Relaxed crystal structures

Cu16FeMo7O32 (P1), relaxed in r2SCAN:
{"group": "P1", "cell": {"a": 9.335, "b": 12.107, "c": 9.805, "alpha": 50.36, "beta": 71.03, "gamma": 57.69}, "sites": [["Cu", "1a", 0.0625, 0.125, 0.4448], ["Cu", "1a", 0.895, 0.9706, 0.5186], ["Cu", "1a", 0.2972, 0.5998, 0.9526], ["Cu", "1a", 0.7185, 0.4554, 0.0412], ["Cu", "1a", 0.3208, 0.6229, 0.1942], ["Cu", "1a", 0.1698, 0.4557, 0.2733], ["Cu", "1a", 0.532, 0.1342, 0.6408], ["Cu", "1a", 0.9644, 0.9623, 0.7825], ["Cu", "1a", 0.5902, 0.1471, 0.9432], ["Cu", "1a", 0.4084, 0.9555, 0.0348], ["Cu", "1a", 0.7647, 0.6324, 0.4384], ["Cu", "1a", 0.2146, 0.4663, 0.5284], ["Cu", "1a", 0.8158, 0.6298, 0.6948], ["Cu", "1a", 0.6588, 0.4507, 0.7901], ["Cu", "1a", 0.0131, 0.1371, 0.1822], ["Cu", "1a", 0.4793, 0.9602, 0.2754], ["Fe", "1a", 0.5771, 0.203, 0.2497], ["Mo", "1a", 0.3992, 0.8955, 0.7032], ["Mo", "1a", 0.8319, 0.6968, 0.0168], ["Mo", "1a", 0.6495, 0.391, 0.471], ["Mo", "1a", 0.0873, 0.1954, 0.7606], ["Mo", "1a", 0.8997, 0.8982, 0.1979], ["Mo", "1a", 0.322, 0.7016, 0.5215], ["Mo", "1a", 0.1539, 0.3943, 0.9566], ["O", "1a", 0.291, 0.9656, 0.5223], ["O", "1a", 0.6753, 0.1252, 0.4458], ["O", "1a", 0.6138, 0.8063, 0.6602], ["O", "1a", 0.3636, 0.2889, 0.2921], ["O", "1a", 0.9045, 1.036, 0.2113], ["O", "1a", 0.1013, 0.0439, 0.7535], ["O", "1a", 0.3743, 0.7316, 0.917], ["O", "1a", 0.6132, 0.3681, 0.0375], ["O", "1a", 0.5498, 0.481, 0.2747], ["O", "1a", 0.9379, 0.6177, 0.2055], ["O", "1a", 0.8645, 0.2949, 0.4371], ["O", "1a", 0.6178, 0.793, 0.0537], ["O", "1a", 0.1372, 0.543, 0.9701], ["O", "1a", 0.3404, 0.5522, 0.5084], ["O", "1a", 0.6053, 0.231, 0.6808], ["O", "1a", 0.8682, 0.8526, 0.8019], ["O", "1a", 0.8143, 0.9808, -0.0102], ["O", "1a", 0.1884, 0.1203, 0.9497], ["O", "1a", 0.1146, 0.7933, 0.1683], ["O", "1a", 0.8713, 0.2856, 0.7998], ["O", "1a", 0.3828, 1.0474, 0.7129], ["O", "1a", 0.6092, 0.0626, 0.193], ["O", "1a", 0.8642, 0.7405, 0.4126], ["O", "1a", 0.1151, 0.3603, 0.5477], ["O", "1a", 0.0427, 0.4766, 0.7703], ["O", "1a", 0.4273, 0.6122, 0.7168], ["O", "1a", 0.3663, 0.3088, 0.9066], ["O", "1a", 0.1066, 0.798, 0.5532], ["O", "1a", 0.638, 0.5351, 0.4914], ["O", "1a", 0.8461, 0.5421, 0.016], ["O", "1a", 0.122, 0.2329, 0.168], ["O", "1a", 0.3685, 0.8543, 0.3134]]}

Cu2MoO4 (P-1), no spin, relaxed in r2SCAN:
{"group": "P-1", "cell": {"a": 5.672, "b": 6.058, "c": 6.341, "alpha": 77.96, "beta": 70.57, "gamma": 63.67}, "sites": [["Cu", "2i", 0.0351, 0.4706, 0.2003], ["Cu", "2i", 0.2363, 0.7738, 0.8996], ["Mo", "2i", 0.3423, 0.8718, 0.3291], ["O", "2i", 0.1638, 0.8763, 0.6259], ["O", "2i", 0.2699, 0.6894, 0.1867], ["O", "2i", 0.3129, 0.3004, 0.6774], ["O", "2i", 0.3374, 0.1643, 0.1933]]}

Cu15VMo8O32 (P1), relaxed in r2SCAN:
{"group": "P1", "cell": {"a": 9.891, "b": 9.47, "c": 10.255, "alpha": 72.53, "beta": 91.74, "gamma": 60.85}, "sites": [["V", "1a", 0.1114, 0.1629, 0.4983], ["Cu", "1a", 0.894, 0.8868, 0.5433], ["Cu", "1a", 0.3792, 0.6393, 0.9311], ["Cu", "1a", 0.6595, 0.3539, 0.0712], ["Cu", "1a", 0.3763, 0.5953, 0.2117], ["Cu", "1a", 0.103, 0.3631, 0.2598], ["Cu", "1a", 0.5772, 0.1821, 0.6636], ["Cu", "1a", 0.8511, 0.8961, 0.8063], ["Cu", "1a", 0.6129, 0.1237, 0.948], ["Cu", "1a", 0.3865, 0.8747, 0.0692], ["Cu", "1a", 0.955, 0.5224, 0.4013], ["Cu", "1a", 0.2349, 0.3555, 0.4576], ["Cu", "1a", 0.8574, 0.6256, 0.7024], ["Cu", "1a", 0.6413, 0.3955, 0.8003], ["Cu", "1a", 0.1079, 0.1298, 0.1712], ["Cu", "1a", 0.3936, 0.8666, 0.333], ["Mo", "1a", 0.5422, 0.1445, 0.3093], ["Mo", "1a", 0.4759, 0.8739, 0.6859], ["Mo", "1a", 0.7491, 0.6684, 0.03], ["Mo", "1a", 0.728, 0.3788, 0.4398], ["Mo", "1a", 0.0358, 0.1098, 0.8265], ["Mo", "1a", 0.971, 0.8649, 0.1839], ["Mo", "1a", 0.3, 0.6229, 0.5732], ["Mo", "1a", 0.2254, 0.3769, 0.9427], ["O", "1a", 0.3012, 0.9412, 0.5586], ["O", "1a", 0.6922, 0.0618, 0.4595], ["O", "1a", 0.6432, 0.7249, 0.6397], ["O", "1a", 0.3785, 0.3343, 0.3171], ["O", "1a", 0.9896, 1.0285, 0.2191], ["O", "1a", 0.0051, -0.0486, 0.8002], ["O", "1a", 0.4494, 0.7923, 0.8603], ["O", "1a", 0.6015, 0.1948, 0.145], ["O", "1a", 0.5949, 0.4457, 0.2827], ["O", "1a", 0.9351, 0.5987, 0.124], ["O", "1a", 0.9164, 0.1844, 0.4544], ["O", "1a", 0.6016, 0.7814, 0.1149], ["O", "1a", 0.2644, 0.532, 0.9634], ["O", "1a", 0.3136, 0.4284, 0.5803], ["O", "1a", 0.652, 0.3302, 0.5926], ["O", "1a", 0.7258, 0.8007, 0.8503], ["O", "1a", 0.8278, 0.9661, 0.0212], ["O", "1a", 0.1757, 0.0284, 0.9847], ["O", "1a", 0.1577, 0.7192, 0.1617], ["O", "1a", 0.858, 0.2796, 0.8396], ["O", "1a", 0.4673, 1.0713, 0.6542], ["O", "1a", 0.4847, -0.0051, 0.314], ["O", "1a", 0.9184, 0.7633, 0.3316], ["O", "1a", 0.1015, 0.1896, 0.6748], ["O", "1a", 0.0607, 0.4764, 0.8035], ["O", "1a", 0.4339, 0.575, 0.7256], ["O", "1a", 0.3961, 0.2213, 0.9041], ["O", "1a", 0.1075, 0.7624, 0.588], ["O", "1a", 0.7548, 0.5496, 0.4352], ["O", "1a", 0.7559, 0.4781, 0.0302], ["O", "1a", 0.1845, 0.2771, 0.1063], ["O", "1a", 0.3428, 0.7024, 0.4067]]}

Cu16OsMo7O32 (P1), relaxed in r2SCAN:
{"group": "P1", "cell": {"a": 8.364, "b": 12.891, "c": 9.988, "alpha": 48.45, "beta": 81.75, "gamma": 66.19}, "sites": [["Cu", "1a", 0.0625, 0.125, 0.4448], ["Cu", "1a", 0.996, 0.9034, 0.5545], ["Cu", "1a", 0.3511, 0.5673, 0.9782], ["Cu", "1a", 0.7419, 0.43, 0.0536], ["Cu", "1a", 0.3116, 0.6261, 0.1948], ["Cu", "1a", 0.2619, 0.3866, 0.327], ["Cu", "1a", 0.5884, 0.077, 0.7064], ["Cu", "1a", 0.9861, 0.9384, 0.7959], ["Cu", "1a", 0.5587, 0.1243, 0.9389], ["Cu", "1a", 0.5105, 0.8856, 0.0723], ["Cu", "1a", 0.8355, 0.5784, 0.4667], ["Cu", "1a", 0.228, 0.4436, 0.5461], ["Cu", "1a", 0.8251, 0.6243, 0.6964], ["Cu", "1a", 0.7549, 0.3949, 0.8167], ["Cu", "1a", 0.0471, 0.0955, 0.2039], ["Cu", "1a", 0.5063, 0.9277, 0.3079], ["Os", "1a", 0.5893, 0.1842, 0.2702], ["Mo", "1a", 0.4717, 0.841, 0.7306], ["Mo", "1a", 0.8531, 0.6697, 0.0303], ["Mo", "1a", 0.7198, 0.3439, 0.4844], ["Mo", "1a", 0.1009, 0.1733, 0.7825], ["Mo", "1a", 0.9669, 0.8448, 0.23], ["Mo", "1a", 0.3463, 0.6775, 0.5294], ["Mo", "1a", 0.2293, 0.3391, 0.9875], ["O", "1a", 0.2988, 1.0141, 0.5557], ["O", "1a", 0.7619, -0.0005, 0.4567], ["O", "1a", 0.5863, 0.7698, 0.6226], ["O", "1a", 0.4944, 0.2328, 0.4068], ["O", "1a", 1.0847, 0.9083, 0.2824], ["O", "1a", -0.0167, 0.1131, 0.7235], ["O", "1a", 0.3569, 0.7371, 0.9096], ["O", "1a", 0.748, 0.2549, 0.1221], ["O", "1a", 0.5438, 0.516, 0.3129], ["O", "1a", 1.0309, 0.4986, 0.2008], ["O", "1a", 0.8336, 0.279, 0.3706], ["O", "1a", 0.7428, 0.736, 0.1441], ["O", "1a", 0.3673, 0.3884, 1.0535], ["O", "1a", 0.2238, 0.6187, 0.4718], ["O", "1a", 0.6099, 0.2338, 0.6634], ["O", "1a", 0.9617, 0.7791, 0.8502], ["O", "1a", 0.7927, 1.0158, 0.0549], ["O", "1a", 0.2771, 0.0022, 0.9541], ["O", "1a", 0.0797, 0.7753, 0.1198], ["O", "1a", 0.9858, 0.2406, 0.8947], ["O", "1a", 0.591, 0.8973, 0.7944], ["O", "1a", 0.4813, 0.1145, 0.2155], ["O", "1a", 0.8508, 0.7415, 0.4099], ["O", "1a", 0.2112, 0.2815, 0.6011], ["O", "1a", 0.0588, 0.5177, 0.8161], ["O", "1a", 0.5175, 0.5045, 0.7088], ["O", "1a", 0.3256, 0.2716, 0.8731], ["O", "1a", 0.232, 0.7567, 0.6276], ["O", "1a", 0.84, 0.4015, 0.5461], ["O", "1a", 0.7321, 0.6092, -0.026], ["O", "1a", 0.1105, 0.239, 0.1592], ["O", "1a", 0.464, 0.7776, 0.3526]]}

Cu16RuMo7O32 (P1), relaxed in r2SCAN:
{"group": "P1", "cell": {"a": 9.241, "b": 12.062, "c": 9.963, "alpha": 50.53, "beta": 71.21, "gamma": 57.4}, "sites": [["Cu", "1a", 0.0625, 0.125, 0.4448], ["Cu", "1a", 0.9068, 0.9573, 0.5379], ["Cu", "1a", 0.301, 0.5897, 0.9549], ["Cu", "1a", 0.7063, 0.4522, 0.0463], ["Cu", "1a", 0.312, 0.6336, 0.1872], ["Cu", "1a", 0.1861, 0.4455, 0.2796], ["Cu", "1a", 0.5242, 0.1247, 0.6736], ["Cu", "1a", 0.9594, 0.9562, 0.7889], ["Cu", "1a", 0.5707, 0.1207, 0.9419], ["Cu", "1a", 0.4191, 0.9486, 0.0385], ["Cu", "1a", 0.7653, 0.6269, 0.4431], ["Cu", "1a", 0.2125, 0.4575, 0.5313], ["Cu", "1a", 0.8134, 0.621, 0.6994], ["Cu", "1a", 0.6611, 0.4463, 0.7989], ["Cu", "1a", 0.009, 0.1303, 0.192], ["Cu", "1a", 0.4531, 0.9657, 0.286], ["Ru", "1a", 0.5962, 0.1819, 0.2679], ["Mo", "1a", 0.3973, 0.8903, 0.7073], ["Mo", "1a", 0.8393, 0.68, 0.0257], ["Mo", "1a", 0.6495, 0.3951, 0.4566], ["Mo", "1a", 0.0834, 0.1873, 0.7705], ["Mo", "1a", 0.8934, 0.8991, 0.2032], ["Mo", "1a", 0.3267, 0.6898, 0.5225], ["Mo", "1a", 0.1527, 0.3846, 0.9568], ["O", "1a", 0.2896, 0.9623, 0.5262], ["O", "1a", 0.6782, 0.1112, 0.4659], ["O", "1a", 0.6141, 0.8011, 0.6631], ["O", "1a", 0.3707, 0.2602, 0.3202], ["O", "1a", 0.8675, 1.0572, 0.2137], ["O", "1a", 0.0975, 0.0369, 0.7589], ["O", "1a", 0.3746, 0.7253, 0.9179], ["O", "1a", 0.5744, 0.3752, 0.0545], ["O", "1a", 0.5434, 0.4764, 0.2696], ["O", "1a", 0.9539, 0.603, 0.2041], ["O", "1a", 0.867, 0.307, 0.4143], ["O", "1a", 0.6239, 0.7705, 0.072], ["O", "1a", 0.1411, 0.5334, 0.9686], ["O", "1a", 0.3447, 0.5405, 0.5068], ["O", "1a", 0.6243, 0.2281, 0.6628], ["O", "1a", 0.8614, 0.845, 0.8147], ["O", "1a", 0.8001, 0.9633, 0.0179], ["O", "1a", 0.1928, 0.1105, 0.9527], ["O", "1a", 0.1135, 0.8127, 0.1656], ["O", "1a", 0.8664, 0.2744, 0.8158], ["O", "1a", 0.3832, 1.0395, 0.7207], ["O", "1a", 0.6002, 0.0429, 0.2388], ["O", "1a", 0.8744, 0.7311, 0.411], ["O", "1a", 0.1056, 0.3527, 0.5597], ["O", "1a", 0.0405, 0.4641, 0.774], ["O", "1a", 0.432, 0.6083, 0.7111], ["O", "1a", 0.367, 0.2995, 0.9063], ["O", "1a", 0.1085, 0.7803, 0.5607], ["O", "1a", 0.6312, 0.5426, 0.4761], ["O", "1a", 0.8504, 0.5295, 0.0158], ["O", "1a", 0.1347, 0.2175, 0.1697], ["O", "1a", 0.3543, 0.8533, 0.3149]]}

Cu15TiMo8O32 (P1), relaxed in r2SCAN:
{"group": "P1", "cell": {"a": 9.832, "b": 11.644, "c": 10.17, "alpha": 49.34, "beta": 90.33, "gamma": 67.84}, "sites": [["Ti", "1a", 0.0465, 0.1887, 0.5169], ["Cu", "1a", 0.9714, 0.8128, 0.5865], ["Cu", "1a", 0.3352, 0.6076, 1.0454], ["Cu", "1a", 0.6264, 0.4537, -0.0469], ["Cu", "1a", 0.204, 0.6188, 0.2424], ["Cu", "1a", 0.22, 0.4311, 0.209], ["Cu", "1a", 0.5102, 0.1075, 0.6871], ["Cu", "1a", 1.0575, 0.7703, 0.9285], ["Cu", "1a", 0.4879, 0.1305, 0.9326], ["Cu", "1a", 0.5046, 0.8397, 0.0677], ["Cu", "1a", 0.7517, 0.6294, 0.434], ["Cu", "1a", 0.2279, 0.3568, 0.581], ["Cu", "1a", 0.7524, 0.6366, 0.6948], ["Cu", "1a", 0.7295, 0.3753, 0.7881], ["Cu", "1a", -0.03, 0.1372, 0.1632], ["Cu", "1a", 0.475, 0.8965, 0.2973], ["Mo", "1a", 0.5789, 0.1117, 0.3325], ["Mo", "1a", 0.416, 0.8832, 0.6674], ["Mo", "1a", 0.8357, 0.5812, 0.0909], ["Mo", "1a", 0.646, 0.4063, 0.4145], ["Mo", "1a", 0.092, 0.0614, 0.8805], ["Mo", "1a", 0.863, 0.9252, 0.1623], ["Mo", "1a", 0.3396, 0.6074, 0.5756], ["Mo", "1a", 0.1564, 0.349, 0.9484], ["O", "1a", 0.2063, 1.0354, 0.5225], ["O", "1a", 0.7606, -0.0544, 0.5223], ["O", "1a", 0.5434, 0.8127, 0.5791], ["O", "1a", 0.4285, 0.1397, 0.4252], ["O", "1a", 0.8337, 1.0562, 0.2077], ["O", "1a", 0.0243, 0.0167, 0.7443], ["O", "1a", 0.4084, 0.6918, 0.8426], ["O", "1a", 0.5794, 0.3099, 0.1849], ["O", "1a", 0.4868, 0.5807, 0.2053], ["O", "1a", 1.0339, 0.3952, 0.266], ["O", "1a", 0.825, 0.3152, 0.3817], ["O", "1a", 0.7183, 0.6663, 0.1746], ["O", "1a", 0.2515, 0.397, 1.0367], ["O", "1a", 0.2985, 0.5196, 0.4939], ["O", "1a", 0.599, 0.2439, 0.5673], ["O", "1a", 0.8767, 0.7424, 0.92], ["O", "1a", 0.7013, 1.0366, -0.0291], ["O", "1a", 0.2907, -0.0532, 1.0119], ["O", "1a", 0.0441, 0.8771, 0.1135], ["O", "1a", 0.9408, 0.2261, 0.8589], ["O", "1a", 0.4857, 0.9161, 0.7985], ["O", "1a", 0.5452, 0.0539, 0.2106], ["O", "1a", 0.8802, 0.7257, 0.3635], ["O", "1a", 0.1178, 0.2367, 0.6336], ["O", "1a", -0.0313, 0.5367, 0.7759], ["O", "1a", 0.5177, 0.4548, 0.7805], ["O", "1a", 0.2745, 0.2857, 0.847], ["O", "1a", 0.1733, 0.6961, 0.6124], ["O", "1a", 0.6719, 0.4789, 0.5193], ["O", "1a", 0.7449, 0.5399, -0.0143], ["O", "1a", 0.1345, 0.1752, 0.1408], ["O", "1a", 0.3646, 0.7789, 0.3922]]}

Cu16CoMo7O32 (P1), relaxed in r2SCAN:
{"group": "P1", "cell": {"a": 9.265, "b": 12.111, "c": 9.818, "alpha": 50.4, "beta": 71.26, "gamma": 57.86}, "sites": [["Cu", "1a", 0.0625, 0.125, 0.4448], ["Cu", "1a", 0.8995, 0.9675, 0.5072], ["Cu", "1a", 0.3227, 0.5717, 0.9727], ["Cu", "1a", 0.7057, 0.4576, 0.0528], ["Cu", "1a", 0.3159, 0.6218, 0.1994], ["Cu", "1a", 0.1728, 0.4441, 0.2883], ["Cu", "1a", 0.5372, 0.1249, 0.6479], ["Cu", "1a", 0.9589, 0.9631, 0.7847], ["Cu", "1a", 0.5923, 0.1486, 0.9457], ["Cu", "1a", 0.4102, 0.9477, 0.0419], ["Cu", "1a", 0.7695, 0.6276, 0.4423], ["Cu", "1a", 0.2101, 0.4669, 0.5348], ["Cu", "1a", 0.813, 0.6257, 0.7039], ["Cu", "1a", 0.6693, 0.4393, 0.817], ["Cu", "1a", 0.0232, 0.1304, 0.1847], ["Cu", "1a", 0.4831, 0.958, 0.2769], ["Co", "1a", 0.565, 0.1993, 0.2628], ["Mo", "1a", 0.3958, 0.8941, 0.7071], ["Mo", "1a", 0.8361, 0.6927, 0.0193], ["Mo", "1a", 0.6469, 0.3896, 0.4736], ["Mo", "1a", 0.0861, 0.1909, 0.7687], ["Mo", "1a", 0.8987, 0.898, 0.2043], ["Mo", "1a", 0.328, 0.6964, 0.5265], ["Mo", "1a", 0.1547, 0.3948, 0.9588], ["O", "1a", 0.2858, 0.9576, 0.5315], ["O", "1a", 0.6742, 0.1131, 0.4584], ["O", "1a", 0.6112, 0.8043, 0.6635], ["O", "1a", 0.3478, 0.2668, 0.3084], ["O", "1a", 0.9064, 1.0286, 0.2309], ["O", "1a", 0.0984, 0.0434, 0.7554], ["O", "1a", 0.37, 0.7329, 0.9196], ["O", "1a", 0.5797, 0.3799, 0.0562], ["O", "1a", 0.5467, 0.4755, 0.2784], ["O", "1a", 0.9448, 0.615, 0.2055], ["O", "1a", 0.8617, 0.2906, 0.4394], ["O", "1a", 0.6214, 0.788, 0.0583], ["O", "1a", 0.139, 0.5451, 0.9676], ["O", "1a", 0.3445, 0.5485, 0.5105], ["O", "1a", 0.6046, 0.2284, 0.6857], ["O", "1a", 0.865, 0.8521, 0.8032], ["O", "1a", 0.8154, 0.9801, -0.0055], ["O", "1a", 0.1883, 0.1132, 0.9604], ["O", "1a", 0.1144, 0.7962, 0.1713], ["O", "1a", 0.8694, 0.2772, 0.8115], ["O", "1a", 0.3798, 1.0465, 0.7173], ["O", "1a", 0.6128, 0.0609, 0.1964], ["O", "1a", 0.8673, 0.7371, 0.4164], ["O", "1a", 0.1085, 0.3601, 0.5584], ["O", "1a", 0.0422, 0.4739, 0.7744], ["O", "1a", 0.439, 0.6064, 0.7164], ["O", "1a", 0.3683, 0.3104, 0.9079], ["O", "1a", 0.1115, 0.7892, 0.562], ["O", "1a", 0.6418, 0.5359, 0.4821], ["O", "1a", 0.847, 0.538, 0.02], ["O", "1a", 0.1256, 0.2317, 0.1701], ["O", "1a", 0.3703, 0.8522, 0.3177]]}

Cu16MnMo7O32 (P1), relaxed in r2SCAN:
{"group": "P1", "cell": {"a": 9.263, "b": 12.051, "c": 9.853, "alpha": 50.61, "beta": 71.42, "gamma": 57.72}, "sites": [["Cu", "1a", 0.0625, 0.125, 0.4448], ["Cu", "1a", 0.8952, 0.9665, 0.5141], ["Cu", "1a", 0.2802, 0.6117, 0.945], ["Cu", "1a", 0.7067, 0.4484, 0.0553], ["Cu", "1a", 0.3161, 0.6236, 0.1941], ["Cu", "1a", 0.1764, 0.4488, 0.2801], ["Cu", "1a", 0.5279, 0.1257, 0.662], ["Cu", "1a", 0.9571, 0.9605, 0.7847], ["Cu", "1a", 0.5712, 0.1289, 0.9516], ["Cu", "1a", 0.4171, 0.9561, 0.037], ["Cu", "1a", 0.7633, 0.6304, 0.4405], ["Cu", "1a", 0.2093, 0.464, 0.5294], ["Cu", "1a", 0.8099, 0.621, 0.7007], ["Cu", "1a", 0.6575, 0.4393, 0.8114], ["Cu", "1a", 0.0204, 0.1292, 0.1876], ["Cu", "1a", 0.4679, 0.9641, 0.2862], ["Mn", "1a", 0.5695, 0.1932, 0.2682], ["Mo", "1a", 0.3972, 0.8911, 0.7075], ["Mo", "1a", 0.8337, 0.6908, 0.0158], ["Mo", "1a", 0.6519, 0.3956, 0.4579], ["Mo", "1a", 0.0822, 0.1903, 0.7693], ["Mo", "1a", 0.8982, 0.8955, 0.2052], ["Mo", "1a", 0.3267, 0.6956, 0.5218], ["Mo", "1a", 0.1505, 0.392, 0.9532], ["O", "1a", 0.2887, 0.9616, 0.5265], ["O", "1a", 0.6653, 0.1171, 0.4542], ["O", "1a", 0.6124, 0.8017, 0.6643], ["O", "1a", 0.3612, 0.2669, 0.3086], ["O", "1a", 0.9017, 1.0316, 0.2271], ["O", "1a", 0.0957, 0.0396, 0.7589], ["O", "1a", 0.3743, 0.7264, 0.9198], ["O", "1a", 0.598, 0.3512, 0.0687], ["O", "1a", 0.5489, 0.4784, 0.2665], ["O", "1a", 0.9465, 0.6105, 0.1995], ["O", "1a", 0.8688, 0.3048, 0.4203], ["O", "1a", 0.62, 0.7826, 0.0615], ["O", "1a", 0.1313, 0.5464, 0.9594], ["O", "1a", 0.339, 0.5504, 0.5032], ["O", "1a", 0.6173, 0.2323, 0.6614], ["O", "1a", 0.8552, 0.8565, 0.8005], ["O", "1a", 0.7996, 0.973, 0.0108], ["O", "1a", 0.1897, 0.1135, 0.9555], ["O", "1a", 0.1131, 0.7991, 0.1655], ["O", "1a", 0.8665, 0.2778, 0.8136], ["O", "1a", 0.3807, 1.0428, 0.7185], ["O", "1a", 0.6046, 0.0526, 0.2354], ["O", "1a", 0.8723, 0.7309, 0.4162], ["O", "1a", 0.1074, 0.3549, 0.5575], ["O", "1a", 0.0385, 0.4666, 0.772], ["O", "1a", 0.4316, 0.6064, 0.7167], ["O", "1a", 0.364, 0.306, 0.9042], ["O", "1a", 0.1099, 0.7899, 0.5575], ["O", "1a", 0.631, 0.5429, 0.4791], ["O", "1a", 0.8422, 0.5393, 0.0102], ["O", "1a", 0.1277, 0.229, 0.1684], ["O", "1a", 0.3636, 0.8556, 0.3144]]}

Cu16OsMo7O32 (P1), relaxed in HSEsol:
{"group": "P1", "cell": {"a": 8.243, "b": 12.949, "c": 10.124, "alpha": 48.51, "beta": 82.12, "gamma": 67.06}, "sites": [["Cu", "1a", 0.0625, 0.125, 0.4448], ["Cu", "1a", 0.9787, 0.9002, 0.5489], ["Cu", "1a", 0.3452, 0.5633, 0.9739], ["Cu", "1a", 0.734, 0.4309, 0.0545], ["Cu", "1a", 0.308, 0.6311, 0.1896], ["Cu", "1a", 0.2463, 0.3812, 0.3262], ["Cu", "1a", 0.5827, 0.0725, 0.6993], ["Cu", "1a", 0.9745, 0.942, 0.7953], ["Cu", "1a", 0.5549, 0.132, 0.9252], ["Cu", "1a", 0.4943, 0.8828, 0.0671], ["Cu", "1a", 0.8242, 0.5766, 0.4592], ["Cu", "1a", 0.2148, 0.4491, 0.5421], ["Cu", "1a", 0.8275, 0.6322, 0.6858], ["Cu", "1a", 0.7375, 0.3917, 0.8118], ["Cu", "1a", 0.0449, 0.091, 0.2006], ["Cu", "1a", 0.4856, 0.9348, 0.3024], ["Os", "1a", 0.5752, 0.1874, 0.2654], ["Mo", "1a", 0.4672, 0.8344, 0.7303], ["Mo", "1a", 0.8418, 0.6736, 0.0262], ["Mo", "1a", 0.7125, 0.3381, 0.4821], ["Mo", "1a", 0.0891, 0.1789, 0.777], ["Mo", "1a", 0.9577, 0.8415, 0.2286], ["Mo", "1a", 0.3343, 0.6813, 0.5263], ["Mo", "1a", 0.2237, 0.3358, 0.9856], ["O", "1a", 0.2968, 1.0004, 0.5575], ["O", "1a", 0.7431, 0.009, 0.4498], ["O", "1a", 0.5858, 0.761, 0.6321], ["O", "1a", 0.4791, 0.2352, 0.3971], ["O", "1a", 1.0706, 0.9089, 0.2765], ["O", "1a", -0.0236, 0.1144, 0.7236], ["O", "1a", 0.3542, 0.7309, 0.9051], ["O", "1a", 0.7313, 0.2598, 0.1224], ["O", "1a", 0.5381, 0.501, 0.3125], ["O", "1a", 1.0182, 0.5104, 0.1936], ["O", "1a", 0.8345, 0.2706, 0.379], ["O", "1a", 0.7253, 0.7395, 0.1333], ["O", "1a", 0.3593, 0.3848, 1.0529], ["O", "1a", 0.2162, 0.6212, 0.4697], ["O", "1a", 0.6064, 0.2272, 0.6586], ["O", "1a", 0.9474, 0.784, 0.8504], ["O", "1a", 0.7834, 1.0033, 0.0585], ["O", "1a", 0.2641, 0.0164, 0.9456], ["O", "1a", 0.0767, 0.7715, 0.1265], ["O", "1a", 0.9683, 0.2481, 0.8798], ["O", "1a", 0.5822, 0.8934, 0.7908], ["O", "1a", 0.4682, 0.1176, 0.2126], ["O", "1a", 0.8487, 0.7342, 0.4074], ["O", "1a", 0.1944, 0.2888, 0.5979], ["O", "1a", 0.0585, 0.5098, 0.8173], ["O", "1a", 0.5017, 0.5151, 0.7039], ["O", "1a", 0.322, 0.2691, 0.8769], ["O", "1a", 0.2144, 0.7624, 0.6151], ["O", "1a", 0.8248, 0.4016, 0.5381], ["O", "1a", 0.7274, 0.6086, -0.0263], ["O", "1a", 0.1029, 0.2382, 0.1498], ["O", "1a", 0.4494, 0.7812, 0.353]]}
